Relaxed crystal structures

Ti2Se (Pnma), relaxed in r2SCAN:
{"group": "Pnma", "cell": {"a": 17.784, "b": 3.46, "c": 9.492}, "sites": [["Ti", "4c", 0.0132, 0.25, 0.1106], ["Ti", "4c", 0.1068, 0.25, 0.8477], ["Ti", "4c", 0.1596, 0.25, 0.5389], ["Ti", "4c", 0.2724, 0.25, 0.2521], ["Ti", "4c", 0.3547, 0.25, 0.5802], ["Ti", "4c", 0.4688, 0.25, 0.888], ["Se", "4c", 0.1278, 0.25, 0.2796], ["Se", "4c", 0.2383, 0.25, 0.9671], ["Se", "4c", 0.4251, 0.25, 0.1593]]}

TiCrGe (P-62m), relaxed in r2SCAN:
{"group": "P-62m", "cell": {"a": 6.636, "c": 3.554}, "sites": [["Ti", "3g", 0.5891, 0, 0.5], ["Cr", "3f", 0.251, 0, 0], ["Ge", "2c", "1/3", "2/3", 0], ["Ge", "1b", 0, 0, 0.5]]}

TiCrAs (P-62m), relaxed in PBEsol:
{"group": "P-62m", "cell": {"a": 6.555, "c": 3.29}, "sites": [["Ti", "3g", 0.5972, 0, 0.5], ["Cr", "3f", 0.2568, 0, 0], ["As", "2c", "1/3", "2/3", 0], ["As", "1b", 0, 0, 0.5]]}

Ti8MnAl7 (I4/mmm), relaxed in PBEsol:
{"group": "I4/mmm", "cell": {"a": 7.933, "c": 7.827}, "sites": [["Ti", "16n", 0, 0.2439, 0.2372], ["Mn", "2a", 0, 0, 0], ["Al", "2b", 0, 0, 0.5], ["Al", "4c", 0, 0.5, 0], ["Al", "8h", 0.2525, 0.2525, 0]]}

Ti6Cr6Ge5Sb (P-62m), relaxed in r2SCAN:
{"group": "P-62m", "cell": {"a": 6.662, "c": 7.324}, "sites": [["Ti", "3f", 0.5748, 0, 0], ["Ti", "3g", 0.5867, 0, 0.5], ["Cr", "6i", 0.2563, 0, 0.2669], ["Ge", "4h", "1/3", "2/3", 0.2488], ["Ge", "1b", 0, 0, 0.5], ["Sb", "1a", 0, 0, 0]]}

Ti3Cr2PdGe3 (Amm2), relaxed in r2SCAN:
{"group": "Amm2", "cell": {"a": 3.655, "b": 11.373, "c": 6.602}, "sites": [["Ti", "2b", 0.5, 0, 0.588], ["Ti", "4e", 0.5, 0.2883, 0.6976], ["Cr", "4d", 0, 0.1246, 0.866], ["Pd", "2a", 0, 0, 0.2417], ["Ge", "4d", 0, 0.3331, -0.0076], ["Ge", "2b", 0.5, 0, 0.9914]]}

Ti3Cr2MnGe3 (Amm2), relaxed in r2SCAN:
{"group": "Amm2", "cell": {"a": 3.6, "b": 11.446, "c": 6.595}, "sites": [["Ti", "2b", 0.5, 0, 0.588], ["Ti", "4e", 0.5, 0.2927, 0.7062], ["Cr", "4d", 0, 0.1248, 0.8751], ["Mn", "2a", 0, 0, 0.2504], ["Ge", "4d", 0, 0.3336, -0.0007], ["Ge", "2b", 0.5, 0, 0.0015]]}

TiMnGe (P-62m), relaxed in PBEsol:
{"group": "P-62m", "cell": {"a": 6.571, "c": 3.212}, "sites": [["Ti", "3g", 0.5972, 0, 0.5], ["Mn", "3f", 0.2599, 0, 0], ["Ge", "2c", "1/3", "2/3", 0], ["Ge", "1b", 0, 0, 0.5]]}

Ti3Mn3Ge2Si (P-62m), relaxed in r2SCAN:
{"group": "P-62m", "cell": {"a": 6.545, "c": 3.6}, "sites": [["Ti", "3g", 0.59, 0, 0.5], ["Mn", "3f", 0.2457, 0, 0], ["Ge", "2c", "1/3", "2/3", 0], ["Si", "1b", 0, 0, 0.5]]}

TiCrGe (P-62m), relaxed in PBEsol:
{"group": "P-62m", "cell": {"a": 6.637, "c": 3.311}, "sites": [["Ti", "3g", 0.5969, 0, 0.5], ["Cr", "3f", 0.2586, 0, 0], ["Ge", "2c", "1/3", "2/3", 0], ["Ge", "1b", 0, 0, 0.5]]}

TiCrGe (Pnma), relaxed in r2SCAN:
{"group": "Pnma", "cell": {"a": 6.527, "b": 3.566, "c": 7.83}, "sites": [["Ti", "4c", 0.0415, 0.25, 0.6696], ["Cr", "4c", 0.1287, 0.25, 0.0589], ["Ge", "4c", 0.2494, 0.25, 0.3611]]}

TiCrGe (P4/nmm), relaxed in r2SCAN:
{"group": "P4/nmm", "origin": 2, "cell": {"a": 3.642, "c": 6.9}, "sites": [["Cr", "2a", 0.75, 0.25, 0], ["Ti", "2c", 0.25, 0.25, 0.6456], ["Ge", "2c", 0.25, 0.25, 0.2687]]}

TiCrGe (I4/mmm), relaxed in r2SCAN:
{"group": "I4/mmm", "cell": {"a": 3.632, "c": 13.859}, "sites": [["Cr", "4c", 0, 0.5, 0], ["Ti", "4e", 0, 0, 0.3224], ["Ge", "4e", 0, 0, 0.1347]]}
